Relaxed structures from a DFT study of S on Sn's site in free-standing monolayer 1T-SnS2

They can include metastable forms and reference structures, such as a clean host or a free molecule. Learned potentials proposed many of the starting structures, and made any amorphous part.

A slab (S73Sn35, charge -2), relaxed in r2SCAN+rVV10:
108
Lattice="21.931 0 0 -10.9655 18.9928 0 0 0 19" pbc="T T F"
S 10.935 16.421 7.619
S 9.081 13.606 7.908
S 12.852 13.586 7.88
S 7.297 16.92 7.923
S -7.271 16.961 7.917
S 9.133 1.059 8.046
S 12.812 1.06 8.05
S 9.125 7.342 8.047
S 12.805 7.346 8.049
S 3.64 10.546 8.024
S 7.278 10.481 7.996
S 10.964 10.478 7.974
S 14.644 10.494 8.002
S -3.652 10.555 8.028
S -0.004 10.562 8.047
S -5.466 13.709 7.957
S -1.821 13.73 8.003
S 1.817 13.729 8.005
S 5.456 13.71 7.959
S -3.649 16.906 8.002
S 0.004 16.897 8.019
S 3.656 16.897 8
S 5.458 1.094 8.059
S 16.502 1.077 8.079
S 20.142 1.216 8.107
S 7.283 4.205 8.091
S 10.969 4.201 8.063
S 14.651 4.21 8.089
S 5.455 7.347 8.074
S -1.816 7.414 8.104
S 1.804 7.398 8.11
S 16.464 7.372 8.08
S 3.596 4.185 8.186
S 18.323 4.242 8.169
S 0.015 4.286 8.204
S 1.682 1.092 8.256
Sn 12.702 15.794 9.193
Sn 9.205 15.864 9.293
Sn 10.944 12.644 9.365
Sn 7.316 12.655 9.417
Sn 14.602 12.653 9.426
Sn -5.521 15.824 9.406
Sn 5.546 15.848 9.425
S 0.283 -0.001 9.501
Sn 3.655 0 9.498
Sn 7.299 0.001 9.498
Sn 10.988 0.001 9.499
Sn 14.696 0.001 9.5
Sn 18.467 0.001 9.5
Sn 9.135 3.158 9.526
Sn 12.823 3.153 9.528
Sn 7.299 6.317 9.54
Sn 10.969 6.314 9.517
Sn 14.637 6.312 9.544
Sn -1.836 9.513 9.525
Sn 1.828 9.513 9.523
Sn 5.477 9.495 9.494
Sn 9.129 9.48 9.473
Sn 12.794 9.48 9.475
Sn 16.442 9.498 9.504
Sn -3.666 12.677 9.457
Sn 0.004 12.679 9.481
Sn 3.672 12.682 9.456
Sn -1.831 15.836 9.471
Sn 1.857 15.841 9.472
Sn 16.512 3.146 9.576
Sn 5.443 3.169 9.591
Sn -3.65 6.339 9.583
Sn -0.021 6.35 9.633
Sn 3.636 6.34 9.572
Sn -1.761 3.13 9.707
Sn 1.736 3.198 9.805
S -9.282 17.9 10.742
S 10.981 14.707 10.795
S -7.368 14.808 10.812
S 7.357 14.752 10.831
S -5.51 11.647 10.923
S 1.84 11.648 10.95
S 5.498 11.621 10.919
S 9.15 11.58 10.894
S 12.77 11.596 10.888
S -3.683 14.789 10.906
S 0.003 14.792 10.936
S 3.685 14.784 10.911
S 9.177 17.778 10.893
S -5.507 17.9 10.937
S 1.846 17.934 10.949
S 5.537 17.917 10.921
S 7.316 2.088 10.994
S 10.968 2.097 10.98
S 14.622 2.097 11
S 5.499 5.285 11.04
S 9.144 5.264 10.994
S 12.782 5.265 10.995
S 16.421 5.284 11.041
S 7.314 8.438 10.969
S 10.961 8.431 10.951
S 14.605 8.448 10.974
S -3.687 8.513 11.003
S -0.001 8.516 11.025
S 3.679 8.499 10.996
S -1.84 11.652 10.951
S -1.833 17.935 10.951
S 3.694 2.032 11.08
S 18.263 2.074 11.077
S -1.885 5.388 11.091
S 1.886 5.407 11.118
S -0.031 2.574 11.381

A slab (S73Sn35, charge -2, net moment 2 μB), relaxed in r2SCAN+rVV10:
108
Lattice="21.931 0 0 -10.9655 18.9928 0 0 0 19" pbc="T T F"
S 10.965 16.643 7.835
S 9.092 1.056 7.944
S 12.839 1.055 7.943
S 10.965 4.209 7.944
S -5.491 13.724 7.942
S -1.82 13.729 7.938
S 1.819 13.729 7.938
S 5.491 13.724 7.942
S 0 16.875 7.929
S 5.375 1.049 8.032
S 16.556 1.049 8.031
S 7.268 4.191 7.975
S 14.664 4.191 7.974
S -1.823 7.402 8.019
S 1.824 7.401 8.02
S 5.448 7.371 7.98
S 9.138 7.373 7.951
S 12.793 7.374 7.951
S 16.483 7.371 7.979
S -3.654 10.545 7.954
S 3.654 10.545 7.954
S 7.302 10.537 7.953
S 10.965 10.533 7.952
S 14.628 10.537 7.953
S 0 10.56 7.968
S 9.119 13.707 7.97
S 12.812 13.707 7.969
S -7.311 16.903 7.974
S -3.674 16.889 7.951
S 3.674 16.889 7.951
S 7.311 16.902 7.974
S 1.624 1.108 8.062
S 20.308 1.107 8.061
S 3.577 4.191 8.079
S 18.354 4.191 8.078
S 0.001 4.276 8.12
S 0.001 0.211 9.09
Sn 10.966 -0.001 9.396
Sn 9.124 3.158 9.411
Sn 12.807 3.158 9.411
Sn 7.302 6.32 9.432
Sn 10.965 6.321 9.408
Sn 14.629 6.32 9.431
Sn -5.487 9.503 9.426
Sn -1.835 9.522 9.446
Sn 1.835 9.522 9.446
Sn 5.487 9.504 9.427
Sn 9.139 9.493 9.417
Sn 12.791 9.493 9.417
Sn -3.667 12.676 9.408
Sn 0 12.681 9.41
Sn 3.666 12.676 9.408
Sn 7.323 12.669 9.422
Sn 10.965 12.676 9.423
Sn 14.607 12.669 9.422
Sn -5.513 15.825 9.426
Sn -1.837 15.839 9.403
Sn 1.837 15.839 9.403
Sn 5.513 15.825 9.426
Sn 9.181 15.881 9.442
Sn 12.749 15.882 9.442
Sn -3.687 18.986 9.429
Sn 3.688 18.986 9.429
Sn 5.443 3.154 9.486
Sn 16.488 3.153 9.485
Sn -3.648 6.347 9.487
Sn 3.648 6.348 9.487
Sn 0 6.38 9.539
Sn -7.377 18.93 9.583
Sn 7.378 18.93 9.582
Sn -1.764 3.217 9.672
Sn 1.764 3.218 9.673
S 7.314 2.101 10.901
S 10.965 2.115 10.867
S 14.617 2.101 10.9
S 5.483 5.281 10.934
S 9.153 5.26 10.883
S 12.778 5.26 10.882
S 16.447 5.28 10.933
S 7.313 8.444 10.891
S 10.966 8.419 10.879
S 14.617 8.444 10.89
S -3.674 8.485 10.918
S 0 8.524 10.946
S 3.674 8.485 10.918
S -5.495 11.61 10.882
S -1.823 11.638 10.887
S 1.822 11.638 10.887
S 5.494 11.61 10.882
S 9.135 11.58 10.89
S 12.796 11.58 10.89
S 10.965 14.744 10.915
S -7.313 14.752 10.883
S -3.654 14.787 10.876
S 0 14.789 10.868
S 3.653 14.787 10.876
S 7.312 14.751 10.883
S -9.134 17.879 10.928
S -5.438 17.915 10.934
S -1.831 17.94 10.871
S 1.83 17.94 10.871
S 5.438 17.915 10.933
S 9.133 17.877 10.929
S 3.652 2.103 10.998
S 18.279 2.103 10.997
S -1.872 5.387 11.027
S 1.872 5.387 11.028
S 0 2.348 11.165

A slab (S73Sn35, charge -2), relaxed in HSE06:
108
Lattice="21.9573 0 0 -10.9787 19.0156 0 0 0 19" pbc="T T F"
S 10.947 16.426 7.64
S 9.091 13.618 7.934
S 12.868 13.589 7.899
S 7.299 16.933 7.936
S -7.275 16.981 7.937
S 7.289 10.493 8.015
S 10.977 10.491 8.001
S 14.659 10.506 8.024
S -3.661 10.567 8.041
S 3.644 10.558 8.032
S -5.475 13.72 7.972
S -1.826 13.746 8.014
S 1.816 13.744 8.013
S 5.459 13.725 7.972
S -3.65 16.927 8.017
S 0.001 16.917 8.032
S 3.656 16.915 8.012
S 5.483 1.098 8.073
S 9.148 1.063 8.062
S 12.821 1.062 8.066
S 16.505 1.077 8.095
S 20.107 1.24 8.096
S 7.293 4.211 8.112
S 10.981 4.21 8.083
S 14.662 4.219 8.106
S -1.824 7.424 8.11
S 1.808 7.405 8.116
S 5.464 7.354 8.088
S 9.137 7.353 8.07
S 12.818 7.358 8.073
S 16.477 7.386 8.097
S -0.007 10.575 8.052
S 3.599 4.184 8.207
S 0.021 4.29 8.209
S 18.333 4.259 8.18
S 1.706 1.085 8.284
Sn 12.714 15.799 9.19
Sn 9.209 15.893 9.307
Sn 3.674 12.696 9.45
Sn 7.32 12.671 9.419
Sn 10.951 12.66 9.377
Sn 14.618 12.662 9.433
Sn -5.523 15.837 9.401
Sn 5.552 15.869 9.426
S 0.367 0 9.5
Sn 3.705 0 9.5
Sn 7.324 0 9.5
Sn 11.005 0 9.5
Sn 14.711 0 9.5
Sn 18.491 0 9.5
Sn 9.15 3.164 9.532
Sn 12.839 3.157 9.532
Sn 7.31 6.327 9.545
Sn 10.983 6.323 9.526
Sn 14.653 6.319 9.55
Sn -1.839 9.522 9.517
Sn 1.828 9.524 9.512
Sn 5.481 9.508 9.492
Sn 9.139 9.493 9.482
Sn 12.807 9.492 9.487
Sn 16.46 9.507 9.508
Sn -3.669 12.688 9.454
Sn 0.004 12.692 9.474
Sn -1.829 15.852 9.468
Sn 1.861 15.859 9.467
Sn 16.531 3.147 9.573
Sn 5.456 3.179 9.599
Sn -3.659 6.345 9.58
Sn -0.028 6.356 9.622
Sn 3.64 6.353 9.567
Sn -1.77 3.122 9.693
Sn 1.735 3.217 9.81
S -9.272 17.931 10.716
S 11 14.726 10.791
S -7.379 14.831 10.792
S 7.354 14.757 10.819
S 10.972 8.44 10.947
S 5.498 11.63 10.902
S 9.155 11.592 10.889
S 12.786 11.61 10.884
S -5.514 11.661 10.911
S -1.841 11.663 10.93
S 1.839 11.658 10.926
S -3.685 14.804 10.888
S 0.002 14.806 10.916
S 3.683 14.797 10.893
S 9.128 17.774 10.904
S -5.496 17.918 10.927
S 5.526 17.938 10.904
S -1.831 17.952 10.937
S 1.843 17.953 10.934
S 7.329 2.089 10.983
S 10.98 2.098 10.968
S 14.635 2.101 10.987
S 5.504 5.295 11.027
S 9.153 5.27 10.986
S 12.795 5.271 10.986
S 16.438 5.29 11.027
S 7.318 8.448 10.958
S -3.689 8.523 10.985
S -0.002 8.524 10.998
S 3.68 8.509 10.975
S 14.622 8.458 10.967
S 3.704 2.035 11.063
S 18.278 2.083 11.064
S -1.887 5.397 11.066
S 1.89 5.427 11.1
S -0.032 2.59 11.36

A slab (S73Sn35, charge +2, net moment 2 μB), relaxed in HSE06:
108
Lattice="21.9573 0 0 -10.9787 19.0156 0 0 0 19" pbc="T T F"
S 16.401 1.081 7.945
S 20.066 1.098 7.907
S 18.259 4.264 7.949
S 9.138 13.666 7.949
S 10.985 16.825 7.908
S 1.958 1.13 7.987
S 14.606 4.242 8.01
S 12.801 7.391 8.035
S 16.47 7.409 8.045
S 10.976 10.53 8.012
S 14.651 10.561 8.047
S 12.822 13.683 7.953
S 7.368 16.929 8.01
S 9.139 1.047 8.089
S 12.786 1.049 8.059
S 5.488 1.066 8.064
S 0.039 4.17 8.097
S 3.668 4.219 8.063
S 7.321 4.227 8.067
S 10.965 4.223 8.053
S -1.811 7.386 8.093
S 1.827 7.377 8.124
S 5.477 7.391 8.089
S 9.139 7.385 8.053
S -3.648 10.571 8.105
S 0.007 10.564 8.13
S 3.654 10.565 8.12
S 7.302 10.55 8.06
S -1.827 13.74 8.131
S 1.834 13.736 8.127
S 5.494 13.744 8.081
S -5.488 13.754 8.096
S -3.676 16.909 8.126
S -0.003 16.898 8.121
S 3.671 16.901 8.08
S -7.347 16.963 8.1
Sn 18.26 0.081 9.301
Sn 20.04 3.174 9.336
Sn 9.199 15.775 9.308
Sn 12.772 15.769 9.344
Sn 16.427 3.192 9.42
Sn 10.978 12.631 9.423
Sn 3.71 0.037 9.528
Sn 10.982 0.001 9.547
Sn 14.627 0.008 9.491
Sn 1.886 3.193 9.527
Sn 5.521 3.188 9.517
Sn 9.158 3.172 9.522
Sn 12.796 3.173 9.493
Sn 7.325 6.345 9.522
Sn 10.976 6.337 9.502
Sn 14.627 6.347 9.481
Sn 18.285 6.354 9.495
Sn -5.489 9.508 9.524
Sn 5.491 9.51 9.547
Sn 9.145 9.495 9.494
Sn 12.81 9.494 9.482
Sn 7.32 12.664 9.494
Sn 14.646 12.659 9.498
Sn 5.505 15.856 9.514
Sn 7.339 0.001 9.557
Sn -0.006 6.341 9.563
Sn 3.67 6.355 9.556
Sn -1.826 9.513 9.566
Sn 1.83 9.514 9.583
Sn -3.653 12.677 9.567
Sn 0.005 12.68 9.59
Sn 3.664 12.684 9.568
Sn -5.489 15.84 9.566
Sn -1.824 15.843 9.584
Sn 1.838 15.847 9.568
S 0.091 0.051 10.217
S 18.313 2.103 10.841
S 10.978 14.809 10.845
S 14.667 2.119 10.921
S -1.83 5.173 10.921
S 12.817 5.281 10.944
S 16.475 5.26 10.915
S 10.982 8.46 10.945
S 9.169 11.642 10.923
S 12.792 11.638 10.917
S -7.411 14.843 10.926
S 7.423 14.874 10.895
S 5.615 18.009 10.892
S 3.663 2.115 10.98
S 7.309 2.112 10.983
S 10.987 2.12 10.976
S 1.808 5.231 11.01
S 5.483 5.274 10.983
S 9.148 5.282 10.969
S -3.663 8.426 10.983
S -0.007 8.43 11.023
S 3.663 8.444 11.018
S 14.632 8.448 10.95
S 7.329 8.455 10.976
S -5.512 11.629 10.985
S -1.835 11.617 11.027
S 1.842 11.625 11.033
S 5.521 11.646 10.992
S -3.68 14.794 11.025
S 0.011 14.798 11.033
S 3.705 14.816 11.002
S -5.543 17.967 11.012
S -1.834 17.966 11.019
S 1.868 17.975 10.991
S 9.413 18.11 10.986
S 0.032 1.928 11.091
S -9.291 18.077 11.093

A slab (S73Sn35, charge +1, net moment 1 μB), relaxed in HSE06:
108
Lattice="21.9573 0 0 -10.9787 19.0156 0 0 0 19" pbc="T T F"
S 1.642 0.987 7.938
S 20.314 0.987 7.94
S 9.128 1.043 7.975
S 12.83 1.043 7.976
S -0.001 4.215 8.004
S 3.636 4.171 7.975
S 7.303 4.208 7.963
S 10.979 4.226 7.954
S 14.654 4.208 7.965
S 18.321 4.171 7.977
S -1.829 7.368 7.986
S 1.827 7.368 7.986
S 5.486 7.39 7.965
S 9.15 7.419 7.964
S 12.808 7.419 7.964
S 16.47 7.39 7.967
S 0 10.539 7.983
S -3.662 10.555 7.988
S 3.661 10.556 7.988
S 7.333 10.612 8.008
S 10.978 10.641 8.02
S 14.624 10.612 8.009
S -5.496 13.743 8.046
S -1.834 13.717 7.994
S 1.834 13.718 7.994
S 5.495 13.743 8.047
S -3.67 16.885 8.028
S 0 16.885 7.979
S 3.67 16.885 8.03
S 10.978 17.216 8.027
S 5.387 0.99 8.083
S 16.571 0.991 8.085
S 9.172 13.895 8.146
S 12.784 13.895 8.145
S -7.304 16.899 8.15
S 7.303 16.899 8.152
S 0 0.082 8.861
Sn 1.83 3.187 9.45
Sn 5.496 3.151 9.434
Sn 9.152 3.17 9.408
Sn 12.805 3.17 9.409
Sn 16.461 3.151 9.437
Sn 3.668 6.337 9.42
Sn 7.326 6.34 9.403
Sn 10.978 6.348 9.4
Sn 14.631 6.34 9.405
Sn 18.289 6.338 9.421
Sn -1.832 9.499 9.437
Sn 1.832 9.499 9.436
Sn 5.492 9.508 9.434
Sn 9.155 9.529 9.437
Sn 12.802 9.529 9.438
Sn 16.465 9.509 9.435
Sn 0 12.66 9.435
Sn -1.815 15.831 9.447
Sn 1.814 15.831 9.448
Sn 0 19.005 9.419
Sn -1.83 3.188 9.451
Sn 0 6.346 9.453
Sn -7.309 12.69 9.509
Sn -3.65 12.658 9.458
Sn 3.649 12.658 9.459
Sn 7.308 12.69 9.51
Sn 10.978 12.734 9.526
Sn -5.443 15.819 9.537
Sn 5.442 15.819 9.539
Sn -3.633 18.997 9.469
Sn 3.633 18.997 9.471
Sn -9.049 15.908 9.743
Sn 9.048 15.907 9.744
Sn -7.246 18.909 9.714
Sn 7.247 18.909 9.716
S 3.619 2.135 10.908
S 7.325 2.118 10.883
S 10.978 2.115 10.857
S 14.632 2.118 10.885
S 18.339 2.135 10.91
S -1.823 5.272 10.907
S 1.822 5.271 10.906
S 5.482 5.273 10.859
S 9.148 5.285 10.852
S 12.808 5.285 10.853
S 16.474 5.273 10.861
S -3.657 8.428 10.881
S 0 8.439 10.892
S 3.657 8.427 10.88
S 7.319 8.444 10.868
S 14.638 8.445 10.869
S 10.978 8.453 10.873
S -5.468 11.589 10.915
S -1.819 11.596 10.894
S 1.819 11.595 10.894
S 5.468 11.588 10.915
S 9.147 11.629 10.933
S 12.81 11.629 10.933
S -3.609 14.758 10.933
S 0 14.769 10.895
S 3.608 14.757 10.935
S -1.796 17.954 10.895
S 1.795 17.954 10.896
S 0 2.301 11.031
S -7.23 14.734 11.043
S 7.229 14.733 11.045
S 10.978 14.862 11.025
S -5.353 17.93 11.027
S 5.353 17.93 11.029
S -9.045 17.969 11.061
S 9.045 17.969 11.062

A slab (S73Sn35, charge +1, net moment 1 μB), relaxed in HSE06:
108
Lattice="21.9573 0 0 -10.9787 19.0156 0 0 0 19" pbc="T T F"
S 9.858 15.327 7.684
S 9.373 13.375 7.949
S 1.658 1.136 8.021
S 20.283 1.191 8.02
S 3.65 4.224 8.14
S -0.004 4.341 8.123
S 1.845 7.429 8.149
S 5.499 7.389 8.142
S 7.361 10.544 8.13
S 3.684 10.581 8.135
S 5.517 13.786 8.134
S 5.371 0.989 8.212
S 9.107 1.047 8.178
S 12.795 1.072 8.206
S 7.296 4.199 8.165
S 10.969 4.222 8.205
S 14.623 4.235 8.229
S 18.27 4.247 8.194
S -1.845 7.43 8.187
S 9.164 7.375 8.187
S 12.825 7.377 8.249
S 16.46 7.398 8.238
S -3.662 10.569 8.231
S 0.004 10.578 8.172
S -1.832 13.73 8.201
S 1.833 13.756 8.155
S -3.68 16.879 8.203
S -0.023 16.909 8.175
S 3.613 16.947 8.187
S 16.492 1.088 8.287
S 11.068 10.496 8.251
S 14.651 10.552 8.287
S -5.481 13.71 8.283
S -7.354 16.814 8.303
S 7.188 17.098 8.295
S 12.895 13.794 8.38
S -0.029 0.384 8.943
Sn 10.946 0.002 9.636
Sn 5.452 3.145 9.607
Sn 1.796 3.248 9.586
Sn 9.121 3.16 9.63
Sn -1.813 3.255 9.592
Sn 7.309 6.319 9.613
Sn 0.007 6.391 9.608
Sn 3.662 6.356 9.598
Sn -1.816 9.519 9.649
Sn 1.847 9.528 9.601
Sn 5.497 9.499 9.586
Sn 9.172 9.473 9.636
Sn 7.292 12.639 9.558
Sn 0.016 12.681 9.622
Sn 3.661 12.688 9.574
Sn -1.817 15.844 9.644
Sn 1.806 15.861 9.625
Sn 5.422 15.891 9.614
Sn -3.683 19 9.639
Sn 14.584 0.025 9.687
Sn 12.783 3.174 9.674
Sn 16.442 3.2 9.682
Sn 10.972 6.318 9.673
Sn 14.634 6.325 9.699
Sn -3.655 6.358 9.66
Sn -5.464 9.486 9.707
Sn 12.831 9.452 9.737
Sn 11.065 12.611 9.728
Sn -3.624 12.662 9.693
Sn -5.43 15.819 9.71
Sn -7.257 12.614 9.768
Sn -7.346 18.916 9.762
Sn 18.161 0.002 9.897
Sn 9.047 16.088 9.886
Sn -8.937 15.748 10.019
S 3.582 2.102 11.035
S -0.007 2.174 10.979
S 5.464 5.271 11.05
S 3.677 8.47 11.048
S 5.503 11.635 11.026
S 9.122 11.62 11.046
S 7.344 14.741 11.007
S -9.204 17.925 11.037
S 7.272 2.101 11.068
S 10.937 2.104 11.094
S 14.608 2.125 11.136
S 18.328 2.182 11.108
S -1.811 5.306 11.084
S 1.837 5.314 11.059
S 9.112 5.266 11.088
S 12.788 5.268 11.139
S 16.477 5.29 11.134
S -3.626 8.444 11.132
S 10.955 8.42 11.144
S 0.03 8.47 11.077
S 7.307 8.45 11.054
S -1.784 11.618 11.112
S 1.863 11.633 11.053
S -3.602 14.779 11.141
S 0.021 14.786 11.085
S 3.669 14.78 11.057
S 10.928 14.802 11.101
S -5.458 17.935 11.149
S -1.845 17.957 11.088
S 1.78 17.957 11.1
S 9.125 18.11 11.127
S 14.658 8.426 11.173
S -5.43 11.576 11.184
S 12.826 11.588 11.21
S 5.349 17.937 11.215
S -7.156 14.687 11.316

A slab (S73Sn35, charge +2), relaxed in HSE06:
108
Lattice="21.9573 0 0 -10.9787 19.0156 0 0 0 19" pbc="T T F"
S 9.834 15.335 7.676
S 9.365 13.381 7.945
S 1.652 1.146 7.965
S 20.271 1.196 7.977
S 3.713 4.263 8.041
S -0.01 4.315 8.063
S 18.205 4.29 8.101
S 1.847 7.423 8.131
S 5.513 7.404 8.121
S 3.68 10.581 8.144
S 7.359 10.55 8.125
S 5.379 0.977 8.222
S 9.116 1.044 8.206
S 12.792 1.069 8.239
S 7.318 4.199 8.154
S 10.97 4.22 8.215
S 14.602 4.236 8.223
S -1.849 7.424 8.168
S 9.169 7.378 8.176
S 12.819 7.382 8.237
S 16.444 7.415 8.217
S 11.068 10.503 8.237
S -3.658 10.568 8.237
S 0.005 10.576 8.184
S -1.827 13.731 8.231
S 1.83 13.757 8.188
S 5.509 13.787 8.153
S -3.67 16.878 8.239
S -0.022 16.907 8.218
S 3.605 16.948 8.227
S 16.487 1.079 8.307
S 14.651 10.56 8.278
S -5.471 13.709 8.294
S -7.326 16.817 8.314
S 7.166 17.101 8.318
S 12.899 13.803 8.369
S -0.026 0.576 9.035
Sn -1.912 3.323 9.436
Sn 1.89 3.309 9.418
Sn 5.487 3.148 9.578
Sn 9.131 3.164 9.647
Sn 7.321 6.329 9.599
Sn -3.68 6.382 9.627
Sn 0.007 6.406 9.574
Sn 3.686 6.379 9.562
Sn 1.848 9.533 9.605
Sn 5.504 9.506 9.584
Sn 9.175 9.479 9.625
Sn 7.291 12.637 9.564
Sn 3.659 12.685 9.599
Sn 5.412 15.878 9.642
Sn 10.948 0 9.677
Sn 14.565 0.02 9.725
Sn 12.773 3.178 9.694
Sn 16.405 3.202 9.663
Sn 10.971 6.325 9.671
Sn 14.62 6.335 9.687
Sn -5.472 9.495 9.702
Sn -1.815 9.524 9.652
Sn 12.828 9.459 9.726
Sn 11.065 12.614 9.715
Sn -3.62 12.657 9.712
Sn 0.017 12.68 9.652
Sn -5.416 15.804 9.735
Sn -1.811 15.838 9.686
Sn 1.803 15.856 9.67
Sn -3.659 18.995 9.669
Sn -7.256 12.614 9.767
Sn -7.286 18.887 9.797
Sn 9.041 16.074 9.889
Sn 7.14 18.994 9.936
Sn -8.932 15.741 10.008
S -0.001 1.858 10.673
S 3.53 2.139 10.96
S 18.388 2.216 11.04
S -1.789 5.249 11.023
S 1.812 5.253 10.994
S 5.45 5.265 11.019
S 3.671 8.448 11.042
S 7.307 8.449 11.047
S 5.505 11.627 11.038
S 9.126 11.623 11.041
S 7.343 14.74 11.025
S -9.207 17.94 11.005
S 7.26 2.109 11.079
S 10.936 2.112 11.124
S 9.106 5.275 11.09
S 12.791 5.278 11.143
S 16.491 5.287 11.107
S -3.62 8.425 11.124
S 0.03 8.446 11.072
S 10.955 8.427 11.137
S -1.784 11.603 11.133
S 1.863 11.618 11.077
S 0.021 14.777 11.129
S 3.67 14.773 11.095
S 10.931 14.81 11.096
S -1.843 17.957 11.132
S 1.777 17.958 11.147
S 9.13 18.117 11.11
S 14.619 2.135 11.155
S 14.657 8.427 11.164
S -5.432 11.571 11.191
S 12.824 11.595 11.201
S -3.601 14.77 11.174
S -5.439 17.934 11.191
S -7.161 14.692 11.324
S 5.336 17.938 11.263

A slab (S73Sn35), relaxed in HSE06:
108
Lattice="21.9573 0 0 -10.9787 19.0156 0 0 0 19" pbc="T T F"
S 10.979 4.219 7.932
S 9.14 7.404 7.931
S 12.817 7.404 7.931
S -3.658 10.57 7.946
S 0 10.564 7.95
S 3.658 10.57 7.946
S 0 16.905 7.949
S 1.623 0.94 8.04
S 20.334 0.94 8.04
S 9.117 1.05 7.96
S 12.841 1.05 7.96
S 7.273 4.203 7.966
S 14.684 4.203 7.966
S -1.818 7.386 7.99
S 1.818 7.386 7.99
S 5.465 7.377 7.957
S 16.493 7.377 7.957
S 7.326 10.602 7.959
S 10.979 10.622 7.967
S 14.631 10.602 7.959
S -1.834 13.741 7.952
S 1.834 13.741 7.952
S -5.495 13.755 7.994
S 5.495 13.755 7.995
S -3.677 16.903 7.995
S 3.677 16.903 7.995
S 10.978 17.144 8.042
S 5.363 1.015 8.08
S 16.594 1.015 8.081
S 3.558 4.143 8.078
S 18.4 4.143 8.078
S 0 4.234 8.101
S 9.173 13.87 8.081
S 12.784 13.87 8.081
S -7.315 16.905 8.106
S 7.315 16.905 8.106
S 0 0.003 8.996
Sn 10.979 0.001 9.398
Sn 9.139 3.171 9.39
Sn 12.818 3.171 9.39
Sn -3.646 6.344 9.448
Sn 3.646 6.344 9.448
Sn 7.312 6.335 9.388
Sn 10.979 6.343 9.366
Sn 14.645 6.335 9.389
Sn -5.486 9.514 9.395
Sn -1.833 9.517 9.408
Sn 1.833 9.517 9.407
Sn 5.486 9.514 9.396
Sn 9.152 9.522 9.389
Sn 12.806 9.522 9.389
Sn -3.657 12.676 9.41
Sn 0 12.681 9.393
Sn 3.657 12.676 9.41
Sn -1.824 15.85 9.411
Sn 1.824 15.85 9.411
Sn 5.455 3.153 9.468
Sn 16.502 3.153 9.469
Sn 0 6.369 9.49
Sn -7.311 12.693 9.451
Sn 7.311 12.693 9.451
Sn 10.979 12.721 9.47
Sn -5.467 15.838 9.495
Sn 5.467 15.838 9.495
Sn -3.666 19.007 9.451
Sn 3.666 19.007 9.452
Sn -1.751 3.209 9.669
Sn 1.75 3.209 9.669
Sn -9.079 15.901 9.673
Sn 9.079 15.901 9.673
Sn -7.329 18.933 9.672
Sn 7.329 18.933 9.672
S 10.979 2.121 10.834
S 9.153 5.289 10.827
S 12.805 5.289 10.827
S 7.322 8.453 10.832
S 10.979 8.451 10.827
S 14.635 8.453 10.832
S 7.327 2.12 10.876
S 14.63 2.12 10.877
S 5.495 5.292 10.874
S 16.462 5.293 10.874
S -3.671 8.478 10.862
S 0 8.5 10.883
S 3.671 8.478 10.862
S -5.475 11.603 10.864
S -1.825 11.627 10.852
S 1.825 11.627 10.852
S 5.475 11.603 10.864
S 9.147 11.616 10.877
S 12.811 11.616 10.876
S -3.621 14.772 10.887
S 0 14.788 10.853
S 3.621 14.772 10.887
S -1.805 17.962 10.865
S 1.804 17.962 10.866
S 3.643 2.108 10.977
S 18.314 2.108 10.977
S -1.854 5.387 10.978
S 1.854 5.386 10.977
S -7.245 14.722 10.982
S 7.245 14.722 10.982
S 10.979 14.812 10.979
S -5.391 17.935 10.982
S 5.391 17.935 10.982
S 0 2.237 11.065
S -9.046 17.904 11.069
S 9.046 17.904 11.069
